Relaxed structures: R-3c Ba3W2O9(11-20) on P212121 BaSiO3(001)

1 cell of Ba3W2O9(11-20) on 3 of BaSiO3(001), with [1-10-1] along [110]; the film is strained by −0.9% and −4.4% in the plane and +2.3% along its normal. The learned potential PET-MAD placed the film on the substrate, for up to three pairs of terminations. DFT then relaxed up to 6 Å on each side of the interface, with the rest of the substrate held and the rest of the film rigid, and the same atoms of each slab alone.

The interface (42 Ba, 126 O, 18 Si and 16 W atoms), relaxed in r2SCAN+rVV10:
202
Lattice="4.5694 5.5765 0 -9.1388 5.5765 0 0 0 50.4" pbc="T T F"
O -1.097 2.272 6.567
O -5.666 7.848 6.567
O -1.096 7.848 6.567
Ba -3.311 3.793 6.857
Ba 1.258 3.793 6.857
Ba -3.311 9.37 6.857
O -5.672 5.154 7.354
O -1.102 5.154 7.354
O 3.467 5.154 7.354
Si -0.798 1.128 7.623
Si -5.368 6.704 7.623
Si -0.798 6.704 7.623
O 0.84 1.173 8.004
O -3.729 6.749 8.004
O 0.84 6.75 8.004
O -1.443 1.515 9.133
O -6.013 7.092 9.133
O -1.443 7.092 9.133
Si -7.636 7.233 9.452
Si -3.067 7.233 9.452
Si 1.502 7.233 9.452
O -3.364 3.227 9.641
O 1.205 3.227 9.641
O -3.364 8.803 9.641
Ba -5.594 4.535 10.307
Ba -1.025 4.535 10.307
Ba 3.545 4.535 10.307
O -7.98 6.241 10.656
O -3.41 6.241 10.656
O 1.159 6.241 10.656
O -1.158 3.43 12.691
O -5.727 9.006 12.691
O -1.158 9.006 12.691
Ba 1.054 1.756 13.014
Ba -3.515 7.333 13.014
Ba 1.054 7.333 13.014
O -5.74 6.024 13.602
O -1.171 6.024 13.602
O 3.398 6.024 13.602
Si -6.04 4.471 13.865
Si -1.471 4.471 13.865
Si 3.098 4.471 13.865
O -3.093 4.358 14.234
O 1.476 4.358 14.234
O -3.093 9.934 14.234
O -5.378 4.007 15.323
O -0.809 4.007 15.323
O -5.378 9.584 15.323
Si -3.756 3.893 15.692
Si 0.814 3.893 15.692
Si -3.756 9.47 15.692
O -3.456 2.341 15.955
O 1.114 2.341 15.955
O -3.456 7.917 15.955
Ba -1.231 1.032 16.542
Ba -5.8 6.609 16.542
Ba -1.231 6.609 16.542
O -8.012 4.935 16.866
O -3.443 4.935 16.866
O 1.127 4.935 16.866
O -1.087 2.227 18.875
O -5.705 7.73 18.903
O -1.137 7.722 18.873
Ba -3.277 3.887 19.235
Ba 1.278 3.883 19.241
Ba -3.31 9.447 19.232
O 3.512 5.199 19.709
O -5.618 5.135 19.838
O -1.054 5.162 19.91
Si -0.757 1.16 20.022
Si -5.344 6.697 20.069
Si -0.774 6.731 20.072
O 0.861 6.931 20.342
O 0.871 1.315 20.352
O -3.711 6.897 20.354
O -1.414 1.6 21.489
O -5.994 7.132 21.541
O -1.426 7.253 21.515
Si 1.534 7.132 21.842
Si -7.627 7.117 21.863
Si -3.054 7.147 21.855
O -3.393 2.97 22.491
O 1.171 2.97 22.486
O -3.446 8.561 22.482
O -7.949 5.896 22.834
O -3.322 5.899 22.807
O 1.231 5.887 22.787
Ba -5.646 4.396 22.961
Ba -1.056 4.375 22.997
Ba 3.463 4.379 23.133
Ba 0.963 1.579 25.141
Ba -3.579 7.198 25.1
Ba 0.898 7.174 25.089
O 0.958 4.338 25.156
O -3.655 4.356 25.221
O -3.731 9.935 25.175
O -1.408 2.955 25.78
O -5.865 5.8 25.784
O -1.399 5.76 25.756
O -1.306 8.57 25.801
O 3.208 5.66 26.026
O -5.933 8.664 26.049
W -5.102 4.4 26.639
W -2.18 4.369 26.607
W 1.755 4.394 26.754
W -4.476 9.948 26.805
O -3.641 3.12 27.414
O -3.633 5.668 27.374
O 0.987 3.013 27.638
O -8.25 5.785 27.607
O 0.975 5.798 27.586
O -3.674 8.562 27.637
O -5.841 4.39 28.301
O -1.434 4.396 28.266
O 3.22 4.395 28.261
Ba -1.36 1.603 28.47
Ba -5.916 7.179 28.48
Ba -1.34 7.167 28.491
Ba -3.625 4.384 30.106
Ba 0.955 4.359 30.155
O -3.553 7.15 30.239
O 0.874 7.193 30.24
Ba -3.637 9.986 30.156
O 0.946 1.595 30.392
O -1.284 2.987 31.043
O -5.965 5.787 31.039
O 3.264 5.787 31.034
O -5.943 8.562 31.034
O -1.341 5.902 31.172
O -1.339 8.445 31.17
W -0.512 1.592 31.879
W -6.737 7.18 31.878
W -2.797 7.17 31.895
W 0.116 7.179 31.895
O 0.947 2.871 32.601
O -8.197 5.905 32.607
O -3.661 2.985 32.738
O -3.592 5.789 32.742
O 0.89 5.789 32.737
O -3.569 8.566 32.73
O -1.34 7.175 33.382
O -1.269 1.579 33.534
O -5.978 7.192 33.533
Ba -5.901 4.361 33.619
Ba -1.352 4.409 33.616
Ba 3.228 4.384 33.669
Ba 0.944 1.596 35.274
Ba -3.614 7.147 35.323
Ba 0.932 7.198 35.324
O 1.017 4.362 35.407
O -3.695 9.981 35.408
O -3.624 4.383 35.56
O -1.396 2.998 36.207
O -5.854 5.776 36.211
O -1.374 5.774 36.202
O -1.305 8.575 36.202
O 3.231 5.657 36.338
O -5.91 8.69 36.34
W -5.081 4.38 37.047
W -2.167 4.391 37.046
W 1.772 4.382 37.063
W -4.454 9.967 37.063
O -3.627 3.117 37.775
O -3.622 5.659 37.769
O 0.978 3.001 37.91
O -8.23 5.774 37.906
O 1 5.778 37.898
O -3.679 8.578 37.905
O 3.229 4.387 38.55
O -5.838 4.367 38.702
O -1.409 4.404 38.701
Ba -1.331 1.572 38.787
Ba -5.921 7.197 38.784
Ba -1.341 7.172 38.837
Ba -3.626 4.383 40.443
Ba 0.934 4.372 40.461
Ba -3.616 9.975 40.462
O 0.949 1.596 40.656
O -3.515 7.175 40.662
O 0.834 7.17 40.662
O -5.945 8.566 41.349
O -1.311 3.005 41.362
O -5.934 5.763 41.364
O 3.269 5.782 41.351
O -1.351 5.891 41.591
O -1.33 8.454 41.589
W -0.494 1.608 42.19
W -6.755 7.164 42.181
W -2.816 7.195 42.346
W 0.131 7.154 42.346
O 0.943 2.908 42.832
O -8.193 5.865 42.835
O -3.659 3.015 43.107
O 0.897 5.703 43.1
O -3.592 5.758 43.111
O -3.576 8.647 43.098
Ba 3.227 4.385 43.725
O -1.24 1.581 43.814
Ba -5.853 4.4 43.768
Ba -1.397 4.378 43.768
O -6.013 7.195 43.809
O -1.341 7.176 43.754

The strained slab of R-3c Ba3W2O9(11-20) alone (24 Ba, 72 O and 16 W atoms), relaxed in r2SCAN+rVV10:
112
Lattice="4.5694 5.5765 0 -9.1388 5.5765 0 0 0 32" pbc="T T F"
O -3.621 4.385 6.723
O 1.049 4.369 6.66
Ba -3.563 7.187 6.712
Ba 0.889 7.161 6.712
O -3.726 9.978 6.662
Ba 0.947 1.596 6.771
O -1.379 2.918 7.366
O -1.372 5.8 7.359
O -5.865 5.852 7.365
O -1.301 8.547 7.356
O 3.231 5.695 7.631
O -5.905 8.651 7.631
W -5.099 4.409 8.125
W -2.145 4.362 8.126
W 1.794 4.398 8.286
W -4.467 9.948 8.289
O -3.627 3.102 8.887
O -3.617 5.667 8.887
O 0.99 2.995 9.122
O -8.231 5.776 9.121
O 0.975 5.795 9.107
O -3.646 8.551 9.107
O -5.799 4.384 9.806
O -1.446 4.385 9.807
O 3.234 4.385 9.812
Ba -1.35 1.594 10.017
Ba -5.893 7.176 10.016
Ba -1.335 7.173 10.023
Ba -3.621 4.384 11.634
Ba 0.96 4.359 11.683
Ba -3.633 9.986 11.683
O -3.549 7.15 11.767
O 0.879 7.193 11.767
O 0.95 1.595 11.92
O -1.28 2.987 12.57
O -5.961 5.787 12.566
O 3.268 5.787 12.561
O -5.939 8.562 12.561
O -1.337 5.902 12.699
O -1.334 8.445 12.697
W -0.507 1.592 13.406
W -6.732 7.18 13.406
W -2.793 7.17 13.422
W 0.12 7.179 13.422
O 0.951 2.871 14.128
O -8.192 5.905 14.135
O -3.657 2.985 14.266
O -3.587 5.789 14.269
O 0.894 5.789 14.264
O -3.565 8.566 14.257
O -1.336 7.175 14.91
O -1.265 1.579 15.061
Ba -5.897 4.361 15.146
Ba -1.347 4.409 15.143
O -5.974 7.192 15.06
Ba 3.233 4.384 15.196
Ba 0.949 1.596 16.802
O 1.021 4.362 16.935
Ba -3.61 7.147 16.851
Ba 0.937 7.198 16.851
O -3.691 9.981 16.935
O -3.619 4.383 17.088
O -1.391 2.998 17.734
O -5.849 5.776 17.738
O -1.369 5.774 17.729
O -1.301 8.575 17.729
O 3.235 5.657 17.865
O -5.906 8.69 17.867
W -5.077 4.38 18.574
W -2.163 4.391 18.574
W 1.776 4.382 18.591
W -4.449 9.967 18.59
O -3.623 3.117 19.303
O -3.618 5.659 19.296
O 0.982 3.001 19.437
O -8.226 5.774 19.434
O 1.004 5.778 19.425
O -3.675 8.578 19.432
O 3.234 4.387 20.078
O -5.834 4.367 20.229
O -1.404 4.404 20.228
Ba -1.327 1.572 20.314
Ba -5.917 7.197 20.311
Ba -1.337 7.172 20.364
Ba -3.621 4.383 21.971
Ba 0.939 4.372 21.988
Ba -3.612 9.975 21.989
O 0.953 1.596 22.183
O -3.511 7.175 22.189
O 0.838 7.17 22.19
O -1.307 3.005 22.889
O -5.93 5.763 22.891
O 3.274 5.782 22.878
O -5.941 8.566 22.876
O -1.346 5.891 23.119
O -1.325 8.454 23.117
W -0.489 1.608 23.717
W -6.751 7.164 23.709
W -2.811 7.195 23.873
W 0.135 7.154 23.873
O 0.947 2.908 24.359
O -8.189 5.865 24.363
O -3.655 3.015 24.634
O 0.901 5.703 24.627
O -3.587 5.758 24.639
O -3.572 8.647 24.625
O -1.236 1.58 25.342
Ba -5.848 4.4 25.295
Ba -1.392 4.378 25.295
Ba 3.231 4.385 25.252
O -6.009 7.195 25.337
O -1.337 7.176 25.281
